Relaxed structures: R3c BaB2O4(11-20) on Fm-3m PbSe(111)

1 cell of BaB2O4(11-20) on 6 of PbSe(111), with [1-10-1] along [10-1]; the film is strained by +4.7% and +4.0% in the plane and −2.5% along its normal. The learned potential PET-MAD placed the film on the substrate, for up to three pairs of terminations. DFT then relaxed up to 6 Å on each side of the interface, with the rest of the substrate held and the rest of the film rigid, and the same atoms of each slab alone.

The strained slab of R3c BaB2O4(11-20) alone (36 B, 18 Ba and 72 O atoms), relaxed in r2SCAN+rVV10:
126
Lattice="-8.6904 0 0 -2.1726 -11.2891 0 0 0 30.72" pbc="T T F"
O -2.747 -2.228 6.679
O -8.915 -3.902 7.217
Ba -0.498 -1.082 7.174
O -5.111 -10.45 7.37
Ba -4.167 -8.182 7.499
O -6.695 -7.101 7.724
Ba -6.446 -4.374 7.708
B -2.981 -2.578 7.896
O -8.803 -8.347 7.957
O -5.035 -0.243 7.991
B -9.382 -4.612 8.227
B -5.964 -10.949 8.252
O -2.094 -9.723 8.281
O -1.874 -5.351 8.313
B -7.581 -7.826 8.414
O -4.094 -3.281 8.411
B -9.658 -9.147 8.732
O -6.896 -1.643 8.656
O -2.046 -2.179 8.931
B -5.787 -0.945 8.931
B -2.263 -6.109 9.434
O -8.538 -4.677 9.389
O -3.419 -6.767 9.484
O -5.596 -10.88 9.627
B -4.228 -3.688 9.744
O -7.286 -8.101 9.771
O -9.327 -9.303 10.101
O -5.356 -4.269 10.146
B -2.073 -2.599 10.248
O -5.298 -0.925 10.276
O -1.349 -6.153 10.511
B -8.827 -5.44 10.531
O -3.15 -3.44 10.601
B -4.114 -0.261 10.648
B -8.196 -8.692 10.669
Ba -3.164 -10.622 11.021
O -1.186 -2.199 11.146
Ba -5.514 -6.678 11.402
Ba -7.239 -2.709 11.392
O -8.022 -5.444 11.574
O -3.612 -0.254 11.876
O -7.967 -8.621 11.972
O -3.62 -8.623 12.638
O -7.954 -0.256 12.735
Ba -9.807 -6.916 13.182
Ba -2.9 -2.859 13.226
O -4.003 -5.382 13.29
Ba -7.501 -10.574 13.644
O -5.534 -2.177 13.594
B -3.822 -8.834 13.927
O -7.452 -3.509 14.034
B -8.395 -0.424 13.968
O -5.932 -6.525 14.088
B -4.739 -5.787 14.304
O -0.879 -1.131 14.288
O -4.913 -9.543 14.448
O -9.533 -4.638 14.476
B -6.336 -2.761 14.466
O -2.909 -8.302 14.864
O -7.827 -7.774 14.893
B -8.426 -4.047 14.892
O -9.841 -11.193 15.068
B -6.742 -7.05 15.108
O -4.411 -5.547 15.65
B -1.312 -1.405 15.609
B -5.165 -9.694 15.828
O -2.396 -2.128 15.825
O -6.169 -2.657 15.854
O -6.27 -10.287 16.244
B -3.074 -8.404 16.253
O -8.174 -3.898 16.272
O -6.309 -6.777 16.428
B -7.997 -0.142 16.413
O -0.501 -0.877 16.628
O -4.192 -9.15 16.684
B -5.137 -6.069 16.749
B -7.081 -3.188 16.79
O -2.276 -7.818 17.126
Ba -2.072 -4.931 17.071
O -9.435 -11.027 17.429
Ba -8.331 -8.504 17.492
Ba -4.378 -1.271 17.533
O -4.698 -5.899 17.983
O -6.881 -2.977 18.079
O -2.534 -2.979 18.745
O -9.04 -5.901 18.842
O -4.774 -11.038 19.187
Ba -3.973 -8.341 19.334
Ba -8.795 -1 19.327
O -6.61 -7.893 19.582
Ba -6.402 -4.898 19.679
B -9.49 -5.998 20.084
B -2.731 -3.059 20.051
O -4.654 -0.529 20.108
B -5.604 -11.116 20.205
O -8.626 -9.027 20.154
B -7.448 -8.328 20.509
O -2.044 -6.537 20.467
O -3.874 -3.627 20.645
O -2.104 -9.891 20.69
O -1.781 -2.515 20.936
O -6.698 -1.35 21.01
B -9.649 -9.325 21.068
O -8.673 -5.539 21.131
B -5.565 -0.67 21.172
O -5.373 -10.491 21.429
B -2.513 -6.523 21.824
O -7.274 -8.097 21.862
B -4.153 -3.474 22.026
O -3.628 -7.191 22.136
B -2.049 -2.19 22.293
O -9.439 -8.976 22.41
O -5.209 -0.101 22.405
B -9.129 -5.328 22.462
O -5.286 -4.017 22.498
B -6.199 -10.644 22.606
O -1.741 -5.776 22.719
O -3.26 -2.703 22.778
B -8.29 -8.281 22.868
O -1.152 -1.445 22.939
Ba -3.303 -9.954 23.073
Ba -7.341 -2.377 23.228
O -8.283 -4.713 23.28
Ba -5.992 -6.445 23.466
O -5.74 -10.12 23.702
O -8.112 -7.738 24.028
